Relaxed surfaces of GeZnIn2N4 (Pmn21)

Miller indices refer to the conventional cell with roughly a = 6.7 Å, b = 5.8 Å, c = 5.5 Å. A slab's termination, or an adsorbate's site, needn't be the most stable one. Unless it was free, the lattice is the bulk crystal's, which may come from another functional.

A (110) slab with O added as an adsorbate (4 Ge, 8 In, 16 N, 1 O and 4 Zn atoms), relaxed in r2SCAN with the first 18 atoms held:
33
Lattice="5.4569 0 0 0 8.903 0 0 0 22.3265" pbc="T T F"
N 3.478 8.449 5.999
Zn 5.34 8.089 6.232
N 0.57 6.256 6.36
In 2.607 6.617 6.405
N 3.336 2.375 7.073
In 5.401 2.471 7.098
N 0.896 0.61 7.256
Ge 2.783 0.638 7.294
Ge 0.015 5.697 8.027
N 3.608 5.731 8.072
In 2.747 3.842 8.484
N 0.592 3.955 8.456
N 3.295 8.887 9.05
In 0.021 8.834 9.173
N 0.701 6.815 9.37
Zn 2.745 6.937 9.493
Zn 0.016 3.206 10.333
N 3.429 3.328 10.456
In 2.765 1.288 10.675
N 0.582 1.216 10.809
In 0.017 6.286 11.314
N 3.298 6.228 11.354
N 0.878 4.416 11.744
Ge 2.746 4.475 11.784
Ge 0.027 0.698 12.567
N 3.604 0.651 12.582
N 0.554 7.751 12.849
In 2.949 7.563 13.014
In 5.329 3.643 13.469
N 3.278 3.928 13.463
Zn 2.604 2.089 13.595
N 0.73 1.778 13.848
O 5.065 7.162 13.792

A (110) slab with O added as an adsorbate (4 Ge, 8 In, 16 N, 1 O and 4 Zn atoms), relaxed in r2SCAN with the first 18 atoms held:
33
Lattice="5.4569 0 0 0 8.903 0 0 0 22.3265" pbc="T T F"
N 3.478 8.449 5.999
Zn 5.34 8.089 6.232
N 0.57 6.256 6.36
In 2.607 6.617 6.405
N 3.336 2.375 7.073
In 5.401 2.471 7.098
N 0.896 0.61 7.256
Ge 2.783 0.638 7.294
Ge 0.015 5.697 8.027
N 3.608 5.731 8.072
In 2.747 3.842 8.484
N 0.592 3.955 8.456
N 3.295 8.887 9.05
In 0.021 8.834 9.173
N 0.701 6.815 9.37
Zn 2.745 6.937 9.493
Zn 0.016 3.206 10.333
N 3.429 3.328 10.456
In 2.716 1.295 10.675
N 0.53 1.252 10.801
N 3.341 6.236 11.277
In 0.034 6.295 11.335
Ge 2.781 4.519 11.729
N 0.927 4.407 11.756
N 3.55 0.582 12.591
Ge 5.443 0.575 12.55
In 2.664 7.558 12.785
N 0.591 7.75 12.75
N 3.487 4.396 13.486
In 0.096 3.603 13.558
Zn 2.494 1.717 13.784
N 0.578 1.615 13.903
O 2.581 3.588 14.277

A (110) slab with O added as an adsorbate (4 Ge, 8 In, 16 N, 1 O and 4 Zn atoms), relaxed in r2SCAN with the first 18 atoms held:
33
Lattice="5.4569 0 0 0 8.903 0 0 0 22.3265" pbc="T T F"
N 3.478 8.449 5.999
Zn 5.34 8.089 6.232
N 0.57 6.256 6.36
In 2.607 6.617 6.405
N 3.336 2.375 7.073
In 5.401 2.471 7.098
N 0.896 0.61 7.256
Ge 2.783 0.638 7.294
Ge 0.015 5.697 8.027
N 3.608 5.731 8.072
In 2.747 3.842 8.484
N 0.592 3.955 8.456
N 3.295 8.887 9.05
In 0.021 8.834 9.173
N 0.701 6.815 9.37
Zn 2.745 6.937 9.493
Zn 0.016 3.206 10.333
N 3.429 3.328 10.456
In 2.739 1.318 10.65
N 0.586 1.263 10.757
In 0.019 6.311 11.338
N 3.326 6.151 11.395
N 0.855 4.408 11.749
Ge 2.713 4.418 11.799
N 3.764 0.493 12.377
Ge 0.166 0.58 12.506
N 0.659 7.744 12.744
In 2.699 7.512 12.879
In 5.256 3.51 13.369
N 3.238 3.891 13.491
O 3.354 0.392 13.849
N 0.649 1.706 13.848
Zn 2.478 2.17 13.905

A (110) slab with O added as an adsorbate (4 Ge, 8 In, 16 N, 1 O and 4 Zn atoms, net moment 0.3 μB), relaxed in r2SCAN with the first 18 atoms held:
33
Lattice="5.4569 0 0 0 8.903 0 0 0 22.3265" pbc="T T F"
N 3.478 8.449 5.999
Zn 5.34 8.089 6.232
N 0.57 6.256 6.36
In 2.607 6.617 6.405
N 3.336 2.375 7.073
In 5.401 2.471 7.098
N 0.896 0.61 7.256
Ge 2.783 0.638 7.294
Ge 0.015 5.697 8.027
N 3.608 5.731 8.072
In 2.747 3.842 8.484
N 0.592 3.955 8.456
N 3.295 8.887 9.05
In 0.021 8.834 9.173
N 0.701 6.815 9.37
Zn 2.745 6.937 9.493
Zn 0.016 3.206 10.333
N 3.429 3.328 10.456
In 2.74 1.314 10.643
N 0.565 1.263 10.805
In 0.009 6.291 11.325
N 3.313 6.187 11.399
N 0.901 4.406 11.759
Ge 2.769 4.434 11.806
Ge 5.45 0.536 12.481
N 3.592 0.596 12.507
N 0.577 7.739 12.763
In 2.643 7.651 12.79
In 5.438 3.655 13.497
N 3.345 3.869 13.467
Zn 2.988 2.004 13.807
N 0.405 1.615 14.004
O 1.519 1.201 14.715

A (110) slab with S added as an adsorbate (4 Ge, 8 In, 16 N, 1 S and 4 Zn atoms), relaxed in r2SCAN with the first 18 atoms held:
33
Lattice="5.4569 0 0 0 8.903 0 0 0 22.3265" pbc="T T F"
N 3.478 8.449 5.999
Zn 5.34 8.089 6.232
N 0.57 6.256 6.36
In 2.607 6.617 6.405
N 3.336 2.375 7.073
In 5.401 2.471 7.098
N 0.896 0.61 7.256
Ge 2.783 0.638 7.294
Ge 0.015 5.697 8.027
N 3.608 5.731 8.072
In 2.747 3.842 8.484
N 0.592 3.955 8.456
N 3.295 8.887 9.05
In 0.021 8.834 9.173
N 0.701 6.815 9.37
Zn 2.745 6.937 9.493
Zn 0.016 3.206 10.333
N 3.429 3.328 10.456
In 2.736 1.265 10.685
N 0.548 1.276 10.774
N 3.319 6.25 11.356
In 0.019 6.389 11.356
N 0.872 4.459 11.676
Ge 2.727 4.522 11.656
Ge 0.036 0.673 12.55
N 3.597 0.596 12.616
N 0.6 7.848 12.775
In 2.661 7.538 12.97
N 3.334 3.989 13.433
Zn 2.626 2.009 13.568
In 0.138 3.824 13.594
N 0.733 1.835 13.799
S 2.432 5.079 14.521

A (110) slab with S added as an adsorbate (4 Ge, 8 In, 16 N, 1 S and 4 Zn atoms), relaxed in r2SCAN with the first 18 atoms held:
33
Lattice="5.4569 0 0 0 8.903 0 0 0 22.3265" pbc="T T F"
N 3.478 8.449 5.999
Zn 5.34 8.089 6.232
N 0.57 6.256 6.36
In 2.607 6.617 6.405
N 3.336 2.375 7.073
In 5.401 2.471 7.098
N 0.896 0.61 7.256
Ge 2.783 0.638 7.294
Ge 0.015 5.697 8.027
N 3.608 5.731 8.072
In 2.747 3.842 8.484
N 0.592 3.955 8.456
N 3.295 8.887 9.05
In 0.021 8.834 9.173
N 0.701 6.815 9.37
Zn 2.745 6.937 9.493
Zn 0.016 3.206 10.333
N 3.429 3.328 10.456
In 2.767 1.287 10.676
N 0.58 1.207 10.815
In 0.013 6.292 11.307
N 3.298 6.232 11.354
N 0.879 4.423 11.73
Ge 2.746 4.47 11.784
N 3.6 0.625 12.575
Ge 0.017 0.719 12.573
N 0.629 7.769 12.883
In 2.896 7.551 13.025
In 5.342 3.718 13.501
N 3.271 3.903 13.452
Zn 2.599 2.078 13.584
N 0.716 1.81 13.838
S 5.147 7.018 14.237

A (110) slab with S added as an adsorbate (4 Ge, 8 In, 16 N, 1 S and 4 Zn atoms), relaxed in r2SCAN with the first 18 atoms held:
33
Lattice="5.4569 0 0 0 8.903 0 0 0 22.3265" pbc="T T F"
N 3.478 8.449 5.999
Zn 5.34 8.089 6.232
N 0.57 6.256 6.36
In 2.607 6.617 6.405
N 3.336 2.375 7.073
In 5.401 2.471 7.098
N 0.896 0.61 7.256
Ge 2.783 0.638 7.294
Ge 0.015 5.697 8.027
N 3.608 5.731 8.072
In 2.747 3.842 8.484
N 0.592 3.955 8.456
N 3.295 8.887 9.05
In 0.021 8.834 9.173
N 0.701 6.815 9.37
Zn 2.745 6.937 9.493
Zn 0.016 3.206 10.333
N 3.429 3.328 10.456
In 2.706 1.304 10.678
N 0.52 1.251 10.79
N 3.336 6.231 11.268
In 0.025 6.273 11.331
Ge 2.789 4.513 11.731
N 0.943 4.397 11.761
Ge 5.426 0.574 12.529
N 3.532 0.598 12.596
In 2.64 7.59 12.723
N 0.572 7.745 12.727
N 3.607 4.454 13.449
In 0.182 3.637 13.619
N 0.583 1.609 13.853
Zn 2.502 1.666 13.899
S 2.649 3.805 14.766

A (110) slab (4 Ge, 8 In, 16 N and 4 Zn atoms), relaxed in r2SCAN with the first 18 atoms held:
32
Lattice="5.4569 0 0 0 8.903 0 0 0 22.3265" pbc="T T F"
N 3.478 8.449 5.999
Zn 5.34 8.089 6.232
N 0.57 6.256 6.36
In 2.607 6.617 6.405
N 3.336 2.375 7.073
In 5.401 2.471 7.098
N 0.896 0.61 7.256
Ge 2.783 0.638 7.294
Ge 0.015 5.697 8.027
N 3.608 5.731 8.072
In 2.747 3.842 8.484
N 0.592 3.955 8.456
N 3.295 8.887 9.05
In 0.021 8.834 9.173
N 0.701 6.815 9.37
Zn 2.745 6.937 9.493
Zn 0.016 3.206 10.333
N 3.429 3.328 10.456
In 2.75 1.31 10.653
N 0.567 1.257 10.776
In 0.019 6.302 11.343
N 3.32 6.189 11.37
N 0.879 4.413 11.755
Ge 2.743 4.447 11.799
Ge 0.055 0.603 12.532
N 3.625 0.632 12.57
In 2.673 7.673 12.726
N 0.607 7.769 12.753
In 5.334 3.526 13.42
N 3.298 3.887 13.466
Zn 2.61 2.054 13.593
N 0.748 1.695 13.83

A (110) slab (4 Ge, 8 In, 16 N and 4 Zn atoms), relaxed in HSE06+D4 with the first 18 atoms held:
32
Lattice="5.4569 0 0 0 8.903 0 0 0 22.3265" pbc="T T F"
N 3.478 8.449 5.999
Zn 5.34 8.089 6.232
N 0.57 6.256 6.36
In 2.607 6.617 6.405
N 3.336 2.375 7.073
In 5.401 2.471 7.098
N 0.896 0.61 7.256
Ge 2.783 0.638 7.294
Ge 0.015 5.697 8.027
N 3.608 5.731 8.072
In 2.747 3.842 8.484
N 0.592 3.955 8.456
N 3.295 8.887 9.05
In 0.021 8.834 9.173
N 0.701 6.815 9.37
Zn 2.745 6.937 9.493
Zn 0.016 3.206 10.333
N 3.429 3.328 10.456
In 2.749 1.322 10.619
N 0.579 1.257 10.743
In 0.014 6.293 11.319
N 3.328 6.182 11.36
N 0.882 4.424 11.742
Ge 2.742 4.448 11.784
Ge 0.053 0.6 12.481
N 3.626 0.625 12.511
In 2.665 7.689 12.651
N 0.616 7.773 12.69
In 5.332 3.514 13.368
N 3.313 3.875 13.433
Zn 2.614 2.043 13.554
N 0.744 1.697 13.766

A (110) slab with O added as an adsorbate (4 Ge, 8 In, 16 N, 1 O and 4 Zn atoms), relaxed in HSE06+D4 with the first 18 atoms held:
33
Lattice="5.4569 0 0 0 8.903 0 0 0 22.3265" pbc="T T F"
N 3.478 8.449 5.999
Zn 5.34 8.089 6.232
N 0.57 6.256 6.36
In 2.607 6.617 6.405
N 3.336 2.375 7.073
In 5.401 2.471 7.098
N 0.896 0.61 7.256
Ge 2.783 0.638 7.294
Ge 0.015 5.697 8.027
N 3.608 5.731 8.072
In 2.747 3.842 8.484
N 0.592 3.955 8.456
N 3.295 8.887 9.05
In 0.021 8.834 9.173
N 0.701 6.815 9.37
Zn 2.745 6.937 9.493
Zn 0.016 3.206 10.333
N 3.429 3.328 10.456
In 2.762 1.301 10.64
N 0.592 1.22 10.771
N 3.309 6.215 11.34
In 0.016 6.277 11.292
N 0.884 4.427 11.732
Ge 2.746 4.473 11.769
N 3.608 0.648 12.52
Ge 0.029 0.69 12.509
N 0.553 7.76 12.789
In 2.954 7.581 12.939
In 5.327 3.618 13.413
N 3.296 3.913 13.428
Zn 2.609 2.077 13.558
O 5.059 7.199 13.732
N 0.727 1.774 13.779

A (110) slab with S added as an adsorbate (4 Ge, 8 In, 16 N, 1 S and 4 Zn atoms), relaxed in HSE06+D4 with the first 18 atoms held:
33
Lattice="5.4569 0 0 0 8.903 0 0 0 22.3265" pbc="T T F"
N 3.478 8.449 5.999
Zn 5.34 8.089 6.232
N 0.57 6.256 6.36
In 2.607 6.617 6.405
N 3.336 2.375 7.073
In 5.401 2.471 7.098
N 0.896 0.61 7.256
Ge 2.783 0.638 7.294
Ge 0.015 5.697 8.027
N 3.608 5.731 8.072
In 2.747 3.842 8.484
N 0.592 3.955 8.456
N 3.295 8.887 9.05
In 0.021 8.834 9.173
N 0.701 6.815 9.37
Zn 2.745 6.937 9.493
Zn 0.016 3.206 10.333
N 3.429 3.328 10.456
N 0.561 1.276 10.741
In 2.735 1.276 10.652
N 3.334 6.242 11.343
In 0.018 6.382 11.333
Ge 2.728 4.524 11.643
N 0.879 4.472 11.656
Ge 0.038 0.674 12.5
N 3.602 0.595 12.563
N 0.61 7.855 12.714
In 2.656 7.559 12.89
N 3.34 3.994 13.4
Zn 2.633 2.012 13.53
In 0.134 3.817 13.542
N 0.732 1.844 13.731
S 2.416 5.077 14.463
